Relaxed structures: Fddd TiSi2(010) on Pnna SnWO4(010)

4 cells of TiSi2(010) on 3 of SnWO4(010), with [101] along [001]; the film is strained by +2.7% and −0.4% in the plane and +0.0% along its normal. The learned potential PET-MAD placed the film on the substrate, for up to three pairs of terminations. DFT then relaxed up to 6 Å on each side of the interface, with the rest of the substrate held and the rest of the film rigid, and the same atoms of each slab alone.

The interface (96 O, 48 Si, 24 Sn, 24 Ti and 24 W atoms), relaxed in r2SCAN+rVV10:
216
Lattice="4.9797 0 0 0 16.6915 0 0 0 48" pbc="T T F"
Sn 3.763 3.904 6.507
Sn 3.763 9.468 6.507
Sn 3.763 15.032 6.507
O 4.376 2.086 7.356
O 0.465 4.723 7.404
O 4.376 7.65 7.356
O 0.465 10.286 7.404
O 4.376 13.214 7.356
O 0.465 15.85 7.404
O 2.748 3.66 8.445
O 2.748 9.224 8.445
O 2.748 14.788 8.445
O 2.319 0.748 8.489
O 2.319 6.312 8.489
O 2.319 11.876 8.489
W 3.699 1.724 9.021
W 3.699 7.288 9.021
W 3.699 12.851 9.021
W 1.234 4.558 9.063
W 1.234 10.122 9.063
W 1.234 15.685 9.063
O 4.814 0.427 9.598
O 0.26 3.182 9.63
O 4.814 5.991 9.598
O 0.26 8.746 9.63
O 4.814 11.555 9.598
O 0.26 14.31 9.63
O 2.979 2.248 10.691
O 2.979 7.812 10.691
O 2.979 13.376 10.691
O 1.988 5.019 10.754
O 1.988 10.583 10.754
O 1.988 16.147 10.754
Sn 1.387 1.391 11.922
Sn 3.593 4.173 11.922
Sn 1.387 6.955 11.922
Sn 3.593 9.737 11.922
Sn 1.387 12.519 11.922
Sn 3.593 15.3 11.922
O 2.982 0.553 13.138
O 1.998 3.335 13.138
O 2.982 6.117 13.138
O 1.998 8.899 13.138
O 2.982 11.68 13.138
O 1.998 14.462 13.138
O 0.001 2.081 14.281
O 4.978 4.863 14.281
O 0.001 7.645 14.281
O 4.978 10.427 14.281
O 0.001 13.209 14.281
O 4.978 15.991 14.281
W 3.735 0.893 14.839
W 1.245 3.675 14.839
W 3.735 6.457 14.839
W 1.245 9.239 14.839
W 3.735 12.021 14.839
W 1.245 14.803 14.839
O 2.489 2.081 15.396
O 2.491 4.863 15.396
O 2.489 7.645 15.396
O 2.491 10.427 15.396
O 2.489 13.209 15.396
O 2.491 15.991 15.396
O 4.487 0.553 16.539
O 0.492 3.335 16.539
O 4.487 6.117 16.539
O 0.492 8.899 16.539
O 4.487 11.68 16.539
O 0.492 14.462 16.539
Sn 1.103 1.391 17.755
Sn 3.877 4.173 17.755
Sn 1.103 6.955 17.755
Sn 3.877 9.737 17.755
Sn 1.103 12.519 17.755
Sn 3.877 15.3 17.755
O 4.487 2.229 18.972
O 0.492 5.011 18.972
O 4.487 7.793 18.972
O 0.492 10.575 18.972
O 4.487 13.357 18.972
O 0.492 16.139 18.972
O 2.489 0.701 20.115
O 2.491 3.482 20.115
O 2.489 6.264 20.115
O 2.491 9.046 20.115
O 2.489 11.828 20.115
O 2.491 14.61 20.115
W 3.735 1.888 20.672
W 1.245 4.67 20.672
W 3.735 7.452 20.672
W 1.245 10.234 20.672
W 3.735 13.016 20.672
W 1.245 15.798 20.672
O 0.001 0.701 21.23
O 4.978 3.482 21.23
O 0.001 6.264 21.23
O 4.978 9.046 21.23
O 0.001 11.828 21.23
O 4.978 14.61 21.23
O 2.982 2.229 22.372
O 1.998 5.011 22.372
O 2.982 7.793 22.372
O 1.998 10.575 22.372
O 2.982 13.357 22.372
O 1.998 16.139 22.372
Sn 1.387 1.391 23.589
Sn 3.593 4.173 23.589
Sn 1.387 6.955 23.589
Sn 3.593 9.737 23.589
Sn 1.387 12.519 23.589
Sn 3.593 15.3 23.589
O 2.958 0.537 24.767
O 2.005 3.357 24.803
O 1.995 8.913 24.792
O 2.997 11.721 24.762
O 2.969 6.169 24.881
O 2.046 14.479 24.931
O 4.887 2.163 25.92
O 0.032 10.473 25.935
O 0.093 4.958 26.022
O 4.921 15.996 25.985
O 4.947 7.707 26.067
O 4.905 13.264 26.081
W 3.791 0.809 26.44
W 1.308 3.599 26.516
W 1.236 9.118 26.475
W 3.731 11.826 26.463
W 3.809 6.291 26.576
W 1.148 14.649 26.585
O 2.503 10.417 27.001
O 2.393 2.001 27.084
O 2.55 4.802 27.107
O 2.451 7.659 27.2
O 2.416 13.12 27.23
O 2.338 16.098 27.21
O 4.53 0.684 28.167
O 0.403 3.418 28.193
O 4.515 11.618 28.235
O 0.48 9.193 28.292
O 4.442 6.289 28.367
O 0.489 14.627 28.352
Sn 1.504 0.606 28.761
Sn 1.897 12.403 29.208
Sn 2.554 7.821 29.333
Si 4.715 10.311 29.306
Si 0.618 3.383 29.827
Si 2.293 5.169 30.225
Ti 4.896 6.135 30.3
Ti 0.282 14.535 30.334
Si 2.786 14.816 30.288
Ti 2.609 2.108 30.781
Ti 2.548 10.283 30.801
Si 3.81 12.525 31.416
Si 4.012 4.084 31.516
Si 1.362 16.584 31.533
Si 1.175 8.175 31.586
Si 3.853 16.556 31.797
Si 3.764 8.192 31.931
Si 1.301 12.47 31.984
Si 1.455 3.999 32.221
Ti 0.047 10.322 32.584
Ti 0.084 1.971 32.664
Ti 2.543 6.162 32.768
Ti 2.556 14.517 32.834
Si 0.071 14.505 33.435
Si 2.581 1.984 33.489
Si 0.046 6.158 33.453
Si 2.542 10.336 33.476
Si 3.806 12.42 34.043
Si 3.797 4.068 34.134
Si 1.299 8.259 34.101
Si 1.312 16.597 34.074
Ti 3.785 8.241 34.728
Ti 1.314 12.421 34.736
Ti 3.803 16.59 34.699
Ti 1.31 4.075 34.776
Si 0.057 1.987 35.521
Si 2.547 6.16 35.521
Si 0.057 10.333 35.521
Si 2.547 14.506 35.521
Si 2.545 1.987 36.11
Si 0.055 6.16 36.11
Si 2.545 10.332 36.11
Si 0.055 14.505 36.11
Ti 3.791 4.074 36.862
Ti 1.302 8.247 36.862
Ti 3.791 12.42 36.862
Ti 1.302 16.593 36.862
Si 1.298 4.071 37.503
Si 3.788 8.244 37.503
Si 1.298 12.417 37.503
Si 3.788 16.59 37.503
Si 0.058 1.971 38.138
Si 2.548 6.144 38.138
Si 0.058 10.317 38.138
Si 2.548 14.49 38.138
Ti 2.554 1.99 38.846
Ti 0.064 6.163 38.846
Ti 2.554 10.336 38.846
Ti 0.064 14.509 38.846
Si 3.781 4.068 39.677
Si 1.291 8.241 39.677
Si 3.781 12.413 39.677
Si 1.291 16.586 39.677
Si 1.377 4.027 40.003
Si 3.867 8.2 40.003
Si 1.377 12.373 40.003
Si 3.867 16.546 40.003
Ti 0.025 1.981 40.868
Ti 2.515 6.154 40.868
Ti 0.025 10.327 40.868
Ti 2.515 14.5 40.868
Si 2.475 1.157 41.432
Si 4.965 5.33 41.432
Si 2.475 9.503 41.432
Si 4.965 13.676 41.432

The strained slab of Fddd TiSi2(010) alone (48 Si and 24 Ti atoms), relaxed in r2SCAN+rVV10:
72
Lattice="4.9797 0 0 0 16.6915 0 0 0 25.6" pbc="T T F"
Si 4.805 1.836 7.178
Si 2.316 6.002 7.178
Si 4.805 10.182 7.178
Si 2.315 14.344 7.178
Ti 2.349 2.224 7.719
Ti 4.839 6.397 7.72
Ti 2.349 10.57 7.719
Ti 4.839 14.742 7.72
Si 1.212 0.087 8.404
Si 3.704 4.258 8.404
Si 1.213 8.432 8.404
Si 3.704 12.603 8.405
Si 3.671 0.183 8.828
Si 1.182 4.355 8.83
Si 3.671 8.529 8.828
Si 1.182 12.7 8.831
Ti 4.93 2.256 9.787
Ti 2.44 6.429 9.786
Ti 4.93 10.601 9.787
Ti 2.44 14.775 9.786
Si 2.437 2.224 10.428
Si 4.927 6.398 10.428
Si 2.437 10.57 10.428
Si 4.927 14.743 10.428
Si 1.191 0.151 11.048
Si 3.68 4.324 11.047
Si 1.191 8.497 11.048
Si 3.68 12.669 11.048
Ti 3.686 0.156 11.692
Ti 1.196 4.329 11.692
Ti 3.686 8.502 11.692
Ti 1.196 12.675 11.692
Si 4.93 2.241 12.507
Si 2.44 6.414 12.507
Si 4.93 10.586 12.507
Si 2.44 14.759 12.507
Si 2.438 2.24 13.097
Si 4.928 6.413 13.097
Si 2.438 10.586 13.097
Si 4.928 14.759 13.097
Ti 1.195 0.155 13.849
Ti 3.684 4.328 13.849
Ti 1.195 8.501 13.849
Ti 3.684 12.674 13.849
Si 3.681 0.152 14.49
Si 1.191 4.325 14.49
Si 3.681 8.498 14.49
Si 1.191 12.671 14.49
Si 4.931 2.225 15.124
Si 2.441 6.398 15.124
Si 4.931 10.571 15.124
Si 2.441 14.743 15.124
Ti 2.447 2.244 15.832
Ti 4.936 6.417 15.832
Ti 2.447 10.59 15.832
Ti 4.936 14.762 15.832
Si 1.185 0.148 16.663
Si 3.674 4.321 16.663
Si 1.185 8.494 16.663
Si 3.674 12.667 16.663
Si 3.76 0.108 16.989
Si 1.27 4.281 16.989
Si 3.76 8.454 16.989
Si 1.27 12.627 16.989
Ti 4.898 2.235 17.854
Ti 2.408 6.408 17.854
Ti 4.898 10.581 17.854
Ti 2.408 14.754 17.854
Si 2.368 1.411 18.418
Si 4.858 5.584 18.418
Si 2.368 9.757 18.418
Si 4.858 13.93 18.418
